Relaxed structures from a DFT study of these cases:
- (cyclopentadienyl)trimethoxohafnium adsorbed on methylated amorphous SiO2 (a model of SiOCH), with 2.8 Si-CH3 and 1.4 OH per nm²
- the reaction O-H* + HfCp(OMe)3 → O-Hf(C5H5)(OMe)2* + MeOH (HfCp(OMe)3 = (cyclopentadienyl)trimethoxohafnium) on methylated amorphous SiO2 (a model of SiOCH), with 2.8 Si-CH3 and 1.4 OH per nm²
- the reaction O-H* + HfCp(OMe)3 → O-Hf(OMe)3* + CpH (HfCp(OMe)3 = (cyclopentadienyl)trimethoxohafnium) on methylated amorphous SiO2 (a model of SiOCH), with 2.8 Si-CH3 and 1.4 OH per nm²

They can include metastable forms and reference structures, such as a clean host or a free molecule. Learned potentials proposed many of the starting structures, and made any amorphous part.

A slab (C11H30HfO58Si29), relaxed in r2SCAN+rVV10 with the first 34 atoms held:
129
Lattice="12.0481 0 0 -0.1842 12.0409 0 0 0 32.5" pbc="T T F"
H 6.495 8.504 6
H 1.397 2.37 6.221
H 5.891 4.253 6.189
H 11.44 11.547 6.236
O 0.269 11.59 6.618
O 0.771 2.226 6.933
O 8.161 3.645 7.092
H 10.634 4.226 7.212
Si 6.606 3.958 7.436
Si 6.571 8.685 7.449
Si 0.771 0.764 7.654
O 7.192 10.182 7.744
H 2.94 4.14 7.884
Si 9.444 3.98 8.027
O 5.941 2.668 8.148
O 7.549 7.546 8.092
O 5.076 8.57 8.086
O 2.237 0.405 8.21
O 6.488 5.182 8.481
O 9.145 0.083 8.704
O 11.695 0.874 8.784
O 9.067 5.368 8.81
O 3.884 10.753 8.875
O 9.703 2.679 8.951
Si 7.654 6.183 8.968
Si 7.948 10.878 9
Si 3.326 0.06 9.346
Si 10.2 1.178 9.301
Si 4.285 9.267 9.312
O 8.806 9.659 9.647
O 2.968 8.441 9.835
O 6.863 11.426 10.101
O 5.329 9.28 10.562
O 2.308 11.819 10.685
Si 3.016 4.298 9.33
O 3.025 5.894 9.465
O 4.475 1.162 9.661
Si 5.367 2.513 9.67
O 4.381 3.741 9.992
O 1.797 3.609 10.15
O 7.307 6.464 10.516
Si 2.854 7.022 10.577
O 6.535 2.628 10.812
O 10.321 1.083 10.903
Si 9.206 9.481 11.211
O 1.408 6.788 11.277
O 11.723 3.252 11.541
O 10.685 10.027 11.466
O 4.134 7.034 11.586
Si 1.292 3.314 11.663
O 9.022 7.967 11.72
Si 7.094 11.465 11.715
Si 10.465 2.323 11.935
O 9.04 3.152 11.875
Si 4.971 8.403 11.919
Si 7.579 2.41 12.038
Si 7.677 7.092 11.951
Si 2.006 0.297 12.133
O 7.932 0.845 12.063
O 8.177 10.348 12.095
O 1.972 1.933 12.209
O 0.315 11.839 12.334
O 6.411 7.963 12.518
O 1.673 4.574 12.646
Si 1.147 6.124 12.739
O 5.866 11.265 12.747
Si 11.43 10.61 12.776
O 3.984 9.254 12.869
O 8.003 5.961 13.034
O 11.68 6.145 13.327
O 0.276 9.359 13.273
O 2.742 11.622 13.259
O 10.757 1.813 13.424
O 7.073 2.753 13.543
O 1.92 7.166 13.733
H 9.22 3.873 13.76
O 10.382 11.233 13.858
Si 3.355 10.285 13.955
Si 1.132 8.483 14.333
Si 5.965 11.242 14.412
Si 10.333 0.685 14.515
H 2.865 3.113 14.635
O 9.168 4.276 14.637
Si 8.499 5.767 14.573
H 7.05 9.106 14.717
H 8.274 10.369 14.713
O 8.776 0.998 14.837
O 6.225 0.723 14.936
Si 7.388 1.853 14.907
Si 11.298 6.49 14.91
O 2.273 9.485 14.867
O 9.706 6.804 14.961
O 4.529 10.717 14.954
C 7.272 10.121 15.051
H 3.987 1.942 15.361
H 6.224 5.466 15.426
O 0.055 7.859 15.37
C 3.126 2.586 15.558
H 11.446 4.17 15.712
C 7.097 6.047 15.727
H 6.821 7.104 15.706
O 11.217 0.813 15.827
O 2.042 1.823 16.001
H 0.911 5.059 15.964
C 11.868 5.129 16.009
H 7.251 10.136 16.144
H 3.408 3.331 16.314
C 7.237 2.764 16.494
H 6.324 3.36 16.528
H 8.088 3.408 16.695
H 7.351 5.792 16.755
Hf 0.716 0.94 17.047
H 11.591 5.334 17.046
O 1.16 11.186 17.23
H 7.167 2.012 17.284
H 2.706 9.875 17.533
H 1.08 9.168 17.572
C 1.673 10.045 17.848
H 10.672 3.12 17.921
H 1.199 3.808 18.256
C 11.423 2.544 18.44
C 0.731 2.903 18.613
H 1.651 10.149 18.94
H 10.306 0.709 19.03
C 11.231 1.267 19.023
C 1.379 1.846 19.298
C 0.418 0.841 19.559
H 2.425 1.81 19.563
H 0.421 11.94 20.05

A slab (C4H20O56Si29), relaxed in r2SCAN+rVV10 with the first 34 atoms held:
109
Lattice="12.0481 0 0 -0.1842 12.0409 0 0 0 32.5" pbc="T T F"
H 6.495 8.504 6
H 1.397 2.37 6.221
H 5.891 4.253 6.189
H 11.44 11.547 6.236
O 0.269 11.59 6.618
O 0.771 2.226 6.933
O 8.161 3.645 7.092
H 10.634 4.226 7.212
Si 6.606 3.958 7.436
Si 6.571 8.685 7.449
Si 0.771 0.764 7.654
O 7.192 10.182 7.744
H 2.94 4.14 7.884
Si 9.444 3.98 8.027
O 5.941 2.668 8.148
O 7.549 7.546 8.092
O 5.076 8.57 8.086
O 2.237 0.405 8.21
O 6.488 5.182 8.481
O 9.145 0.083 8.704
O 11.695 0.874 8.784
O 9.067 5.368 8.81
O 3.884 10.753 8.875
O 9.703 2.679 8.951
Si 7.654 6.183 8.968
Si 7.948 10.878 9
Si 3.326 0.06 9.346
Si 10.2 1.178 9.301
Si 4.285 9.267 9.312
O 8.806 9.659 9.647
O 2.968 8.441 9.835
O 6.863 11.426 10.101
O 5.329 9.28 10.562
O 2.308 11.819 10.685
Si 3.011 4.298 9.328
O 3.019 5.894 9.456
O 4.469 1.163 9.658
Si 5.36 2.514 9.665
O 4.375 3.742 9.989
O 1.793 3.608 10.149
O 7.311 6.459 10.518
Si 2.857 7.021 10.569
O 6.521 2.619 10.801
O 10.33 1.1 10.905
Si 9.189 9.483 11.217
O 1.409 6.793 11.268
O 11.713 3.281 11.54
O 10.664 10.038 11.493
O 4.137 7.028 11.578
Si 1.282 3.321 11.661
O 9.013 7.97 11.734
Si 7.087 11.482 11.714
O 9.012 3.168 11.784
Si 10.432 2.372 11.916
Si 4.976 8.393 11.917
Si 7.574 2.437 12.023
Si 7.683 7.068 11.959
Si 2 0.298 12.128
O 7.918 0.86 12.083
O 8.166 10.359 12.098
O 1.953 1.933 12.209
O 0.311 11.836 12.344
O 6.411 7.938 12.523
O 1.675 4.58 12.643
Si 1.154 6.13 12.728
O 5.848 11.264 12.73
Si 11.412 10.626 12.795
O 3.982 9.239 12.871
O 8.033 5.923 13.025
O 11.686 6.154 13.314
O 0.236 9.371 13.321
O 2.729 11.614 13.257
O 10.735 1.844 13.404
O 7.036 2.798 13.51
O 1.917 7.181 13.724
Si 3.355 10.278 13.95
O 10.393 11.278 13.899
Si 1.123 8.482 14.344
Si 5.954 11.267 14.394
Si 10.279 0.743 14.492
Si 8.482 5.737 14.575
O 9.086 4.214 14.683
H 7.083 9.152 14.687
H 8.275 10.441 14.732
O 6.204 0.755 14.888
O 8.75 1.083 14.86
Si 7.336 1.917 14.879
Si 11.309 6.471 14.897
O 2.258 9.5 14.874
O 4.526 10.721 14.944
O 9.714 6.746 14.968
C 7.271 10.166 15.043
H 9.731 4.051 15.375
H 6.187 5.476 15.369
O 0.059 7.83 15.383
H 11.735 4.09 15.486
H 6.746 7.137 15.549
C 7.039 6.091 15.659
O 11.107 0.949 15.874
H 11.966 0.532 15.956
C 11.881 5.066 15.958
H 0.907 5.169 16.129
H 7.227 10.163 16.135
C 7.081 2.791 16.477
H 6.122 3.312 16.476
H 7.253 5.915 16.714
H 7.858 3.496 16.757
H 11.402 5.064 16.94
H 7.026 2.015 17.244

A slab (C7H28HfO59Si29), relaxed in r2SCAN+rVV10 with the first 34 atoms held:
124
Lattice="12.0481 0 0 -0.1842 12.0409 0 0 0 32.5" pbc="T T F"
H 6.495 8.504 6
H 1.397 2.37 6.221
H 5.891 4.253 6.189
H 11.44 11.547 6.236
O 0.269 11.59 6.618
O 0.771 2.226 6.933
O 8.161 3.645 7.092
H 10.634 4.226 7.212
Si 6.606 3.958 7.436
Si 6.571 8.685 7.449
Si 0.771 0.764 7.654
O 7.192 10.182 7.744
H 2.94 4.14 7.884
Si 9.444 3.98 8.027
O 5.941 2.668 8.148
O 7.549 7.546 8.092
O 5.076 8.57 8.086
O 2.237 0.405 8.21
O 6.488 5.182 8.481
O 9.145 0.083 8.704
O 11.695 0.874 8.784
O 9.067 5.368 8.81
O 3.884 10.753 8.875
O 9.703 2.679 8.951
Si 7.654 6.183 8.968
Si 7.948 10.878 9
Si 3.326 0.06 9.346
Si 10.2 1.178 9.301
Si 4.285 9.267 9.312
O 8.806 9.659 9.647
O 2.968 8.441 9.835
O 6.863 11.426 10.101
O 5.329 9.28 10.562
O 2.308 11.819 10.685
Si 3.018 4.3 9.326
O 3.039 5.896 9.444
O 4.468 1.161 9.655
Si 5.359 2.51 9.661
O 4.378 3.739 9.991
O 1.796 3.622 10.149
O 7.325 6.444 10.525
Si 2.858 7.017 10.56
O 6.528 2.598 10.786
O 10.323 1.106 10.906
O 1.4 6.788 11.234
Si 9.187 9.483 11.219
O 11.709 3.289 11.518
O 10.652 10.058 11.503
O 4.133 7.023 11.576
Si 1.277 3.33 11.658
O 9.019 7.968 11.733
Si 7.087 11.48 11.712
O 9.001 3.175 11.781
Si 10.428 2.388 11.906
Si 4.979 8.385 11.914
Si 7.571 2.428 12.013
Si 7.698 7.055 11.967
Si 1.995 0.303 12.128
O 7.926 0.853 12.103
O 8.149 10.344 12.098
O 1.951 1.941 12.203
O 0.301 11.855 12.349
O 6.413 7.918 12.518
O 1.65 4.596 12.64
Si 1.126 6.148 12.7
O 5.838 11.265 12.716
Si 11.381 10.664 12.81
O 3.99 9.233 12.871
O 8.065 5.926 13.048
O 2.73 11.61 13.248
O 11.653 6.192 13.272
O 10.722 1.888 13.403
O 0.19 9.413 13.365
O 6.998 2.796 13.483
O 1.888 7.21 13.686
Si 3.351 10.274 13.943
O 10.327 11.334 13.873
Si 1.101 8.499 14.343
Si 5.956 11.243 14.375
Si 10.275 0.796 14.495
H 7.211 9.174 14.484
Si 8.469 5.754 14.617
O 9.002 4.223 14.812
H 8.287 10.512 14.84
O 6.234 0.719 14.889
Si 7.284 1.954 14.871
Si 11.325 6.455 14.879
O 2.258 9.495 14.867
O 4.53 10.71 14.938
O 8.755 1.204 14.95
O 9.732 6.725 15.015
C 7.281 10.132 14.999
H 6.146 5.619 15.376
O 0.061 7.82 15.387
H 11.661 4.08 15.457
H 6.753 7.271 15.459
C 7.012 6.227 15.645
H 9.338 3.973 15.694
H 1.058 5.058 15.713
O 11.139 0.94 15.847
C -0.03 5.039 15.834
H 7.128 9.962 16.066
H 5.724 3.064 16.313
C 6.795 2.861 16.399
H 7.309 3.788 16.61
H 7.193 6.116 16.715
H 11.809 5.103 16.902
H 6.927 2.188 17.251
O 9.75 3.376 17.381
Hf 10.378 1.526 17.561
H 6.864 11.845 17.644
H 9.504 5.403 17.659
O 8.941 0.424 18.154
C 9.466 4.468 18.229
C 7.621 11.695 18.421
H 7.881 10.633 18.452
H 8.464 4.369 18.661
O 11.76 1.535 18.867
H 10.194 4.537 19.043
H 1.646 0.968 19.257
H 7.19 11.976 19.387
C 0.74 1.286 19.781
H 0.966 2.193 20.349
H 0.446 0.5 20.484

A slab (C7H28HfO59Si29), relaxed in r2SCAN+rVV10 with the first 34 atoms held:
124
Lattice="12.0481 0 0 -0.1842 12.0409 0 0 0 32.5" pbc="T T F"
H 6.495 8.504 6
H 1.397 2.37 6.221
H 5.891 4.253 6.189
H 11.44 11.547 6.236
O 0.269 11.59 6.618
O 0.771 2.226 6.933
O 8.161 3.645 7.092
H 10.634 4.226 7.212
Si 6.606 3.958 7.436
Si 6.571 8.685 7.449
Si 0.771 0.764 7.654
O 7.192 10.182 7.744
H 2.94 4.14 7.884
Si 9.444 3.98 8.027
O 5.941 2.668 8.148
O 7.549 7.546 8.092
O 5.076 8.57 8.086
O 2.237 0.405 8.21
O 6.488 5.182 8.481
O 9.145 0.083 8.704
O 11.695 0.874 8.784
O 9.067 5.368 8.81
O 3.884 10.753 8.875
O 9.703 2.679 8.951
Si 7.654 6.183 8.968
Si 7.948 10.878 9
Si 3.326 0.06 9.346
Si 10.2 1.178 9.301
Si 4.285 9.267 9.312
O 8.806 9.659 9.647
O 2.968 8.441 9.835
O 6.863 11.426 10.101
O 5.329 9.28 10.562
O 2.308 11.819 10.685
Si 3.017 4.299 9.33
O 3.02 5.894 9.468
O 4.474 1.163 9.662
Si 5.367 2.513 9.671
O 4.383 3.743 9.992
O 1.799 3.604 10.146
O 7.307 6.461 10.517
Si 2.851 7.024 10.579
O 6.53 2.622 10.819
O 10.325 1.087 10.902
Si 9.204 9.48 11.211
O 1.406 6.792 11.283
O 11.72 3.267 11.532
O 10.683 10.025 11.475
O 4.133 7.036 11.586
Si 1.291 3.316 11.659
O 9.022 7.966 11.717
Si 7.095 11.466 11.715
Si 10.464 2.334 11.925
O 9.036 3.157 11.869
Si 4.971 8.402 11.919
Si 7.579 2.407 12.043
Si 7.678 7.091 11.951
Si 2.002 0.295 12.131
O 7.94 0.843 12.062
O 8.173 10.345 12.095
O 1.96 1.929 12.201
O 0.318 11.824 12.341
O 6.41 7.962 12.516
O 1.682 4.575 12.638
Si 1.155 6.123 12.745
Si 11.428 10.601 12.787
O 5.866 11.275 12.75
O 3.986 9.255 12.872
O 8.01 5.967 13.037
O 0.263 9.346 13.294
O 2.741 11.625 13.259
O 10.763 1.82 13.408
O 11.696 6.132 13.35
O 7.08 2.744 13.551
H 9.212 3.883 13.74
O 1.932 7.169 13.735
O 10.391 11.237 13.871
Si 3.356 10.287 13.956
Si 1.135 8.475 14.346
H 3.779 1.898 14.383
Si 5.971 11.244 14.416
Si 10.354 0.699 14.509
H 3.142 3.543 14.594
O 9.169 4.272 14.623
Si 8.507 5.768 14.577
H 7.063 9.102 14.688
H 8.276 10.376 14.719
O 8.803 1.004 14.849
Si 7.409 1.853 14.921
Si 11.311 6.47 14.936
O 2.266 9.498 14.872
O 6.252 0.718 14.953
O 9.72 6.794 14.972
C 7.272 10.112 15.043
O 4.527 10.728 14.954
C 3.343 2.596 15.102
H 6.23 5.467 15.418
O 0.077 7.837 15.393
O 2.156 2.072 15.633
H 11.409 4.149 15.721
C 7.1 6.05 15.724
H 6.822 7.106 15.695
O 11.281 0.857 15.793
H 4.075 2.763 15.898
H 0.893 4.997 16.005
C 11.853 5.094 16.033
H 7.244 10.108 16.135
C 7.282 2.767 16.508
H 6.408 3.416 16.542
H 8.171 3.355 16.719
Hf 0.899 1.22 16.787
H 7.347 5.8 16.756
H 11.565 5.286 17.069
H 7.166 2.014 17.292
H 3.03 10.332 17.444
O 1.424 11.608 17.404
H 1.447 9.583 17.72
C 2.054 10.471 17.917
O 0.496 2.355 18.27
H 2.192 10.569 18.999
H 0.936 4.172 19.121
C 0.326 3.28 19.298
H 11.326 3.586 19.365
H 0.62 2.845 20.259
